Relaxed structures from a DFT study of O at the Σ17 (410)[001] symmetric tilt grain boundary in fcc Cu

They can include metastable forms and reference structures, such as a clean host or a free molecule. Learned potentials proposed many of the starting structures, and made any amorphous part.

A bicrystal and its third vector (Cu162O), relaxed in r2SCAN:
163
Lattice="5.3635 -7.3714 0.0083 5.3635 7.3714 -0.0083 0 -0.027 24.0802" pbc="T T T"
Cu 7.159 -4.224 0.006
Cu 1.798 -2.378 0.011
Cu 5.374 -2.378 0.011
Cu 8.95 -2.379 0.005
Cu 3.586 -0.571 0.011
Cu 7.164 -0.572 0.008
Cu 5.378 3.147 -0.002
Cu 5.372 6.799 0
Cu 5.365 -5.8 1.161
Cu 3.586 1.571 1.156
Cu 7.17 1.571 1.153
Cu 1.796 -0.214 1.542
Cu 5.375 -0.214 1.542
Cu 8.949 -0.22 1.546
Cu 7.16 -2.054 1.864
Cu 3.585 -2.049 1.868
Cu 5.375 5.317 1.856
Cu 5.37 -3.668 2.209
Cu 3.585 3.705 2.197
Cu 7.164 3.704 2.201
Cu 1.792 2.002 2.734
Cu 5.379 2.002 2.734
Cu 8.949 1.999 2.747
Cu 5.37 -7.186 3.22
Cu 3.585 0.186 3.211
Cu 7.163 0.186 3.212
Cu 1.794 -1.557 3.632
Cu 5.374 -1.557 3.632
Cu 8.948 -1.562 3.634
Cu 3.584 -3.256 4.045
Cu 7.158 -3.26 4.041
Cu 5.373 4.112 4.032
Cu 3.584 2.397 4.439
Cu 5.368 -4.973 4.46
Cu 7.163 2.399 4.451
Cu 1.792 0.649 4.897
Cu 5.375 0.649 4.897
Cu 8.947 0.644 4.91
Cu 3.583 -1.1 5.372
Cu 7.165 -1.109 5.374
Cu 5.364 6.263 5.366
Cu 5.373 -2.83 5.805
Cu 3.582 4.529 5.798
Cu 7.155 4.542 5.797
Cu 7.153 -4.554 6.205
Cu 3.582 -4.55 6.212
Cu 5.375 2.818 6.196
Cu 5.359 -6.282 6.637
Cu 3.582 1.105 6.616
Cu 7.168 1.09 6.629
Cu 8.945 -0.664 7.107
Cu 1.781 -0.64 7.07
Cu 5.382 -0.64 7.07
Cu 3.581 -2.395 7.54
Cu 5.351 4.952 7.547
Cu 7.174 -2.42 7.555
Cu 5.37 -4.128 7.977
Cu 3.581 3.234 7.975
Cu 7.155 3.244 7.969
Cu 8.944 1.532 8.39
Cu 1.781 1.551 8.366
Cu 5.381 1.551 8.366
Cu 3.58 -0.158 8.755
Cu 7.167 -0.214 8.804
Cu 5.357 7.157 8.796
Cu 1.774 -1.976 9.196
Cu 5.386 -1.976 9.195
Cu 8.943 -2.032 9.312
Cu 3.58 -3.712 9.723
Cu 7.136 -3.734 9.825
Cu 5.387 3.638 9.816
Cu 7.16 1.996 10.149
Cu 5.363 -5.376 10.157
Cu 3.579 2.034 10.16
Cu 1.788 0.225 10.462
Cu 5.371 0.226 10.461
Cu 8.943 0.17 10.505
Cu 3.58 -1.474 10.749
Cu 7.099 -1.601 10.887
Cu 5.422 5.77 10.878
O 3.58 -3.109 11.801
Cu 3.578 4.194 11.851
Cu 3.58 0.539 12.039
Cu 7.142 0.53 12.044
Cu 1.83 2.31 12.045
Cu 5.329 2.31 12.045
Cu 5.38 -6.842 12.052
Cu 8.943 2.251 12.066
Cu 5.564 -3.246 12.39
Cu 6.958 4.126 12.379
Cu 3.58 -1.612 13.222
Cu 7.261 -1.615 13.221
Cu 5.262 5.757 13.212
Cu 1.786 0.133 13.589
Cu 5.374 0.133 13.589
Cu 8.943 0.203 13.605
Cu 3.58 1.942 13.946
Cu 7.131 1.986 13.946
Cu 5.393 -5.386 13.955
Cu 7.206 -3.765 14.293
Cu 5.318 3.606 14.284
Cu 3.581 -3.781 14.411
Cu 1.76 -2.07 14.812
Cu 5.402 -2.069 14.813
Cu 8.944 -2.024 14.899
Cu 3.581 -0.284 15.278
Cu 7.155 -0.247 15.302
Cu 5.37 7.124 15.293
Cu 1.802 1.477 15.705
Cu 5.36 1.477 15.705
Cu 8.945 1.486 15.722
Cu 5.392 -4.181 16.137
Cu 3.581 3.189 16.114
Cu 7.135 3.19 16.129
Cu 3.582 -2.459 16.545
Cu 7.158 -2.461 16.56
Cu 5.369 4.91 16.551
Cu 1.794 -0.719 16.997
Cu 5.37 -0.719 16.998
Cu 8.946 -0.697 17.025
Cu 3.583 1.022 17.44
Cu 5.377 -6.335 17.464
Cu 7.152 1.037 17.456
Cu 3.583 -4.606 17.889
Cu 7.166 -4.612 17.89
Cu 5.364 2.76 17.882
Cu 5.37 -2.89 18.298
Cu 3.583 4.483 18.29
Cu 7.159 4.481 18.29
Cu 3.583 -1.165 18.721
Cu 7.156 -1.16 18.728
Cu 5.375 6.212 18.72
Cu 1.8 0.584 19.172
Cu 5.368 0.584 19.172
Cu 8.948 0.596 19.18
Cu 5.374 -5.032 19.641
Cu 3.584 2.334 19.627
Cu 7.159 2.34 19.632
Cu 5.371 4.056 20.047
Cu 3.585 -3.317 20.059
Cu 7.161 -3.315 20.055
Cu 1.798 -1.617 20.467
Cu 5.371 -1.617 20.468
Cu 8.948 -1.613 20.466
Cu 5.376 -7.242 20.878
Cu 3.585 0.126 20.867
Cu 7.158 0.129 20.87
Cu 1.799 1.941 21.338
Cu 5.372 1.941 21.338
Cu 8.949 1.945 21.343
Cu 5.377 -3.725 21.892
Cu 3.586 3.647 21.876
Cu 7.158 3.646 21.883
Cu 3.586 -2.111 22.236
Cu 7.162 -2.109 22.233
Cu 5.373 5.262 22.225
Cu 1.8 -0.274 22.556
Cu 5.372 -0.274 22.556
Cu 8.949 -0.269 22.552
Cu 5.377 -5.859 22.934
Cu 3.586 1.514 22.926
Cu 7.158 1.513 22.925
Cu 3.587 -4.254 24.073
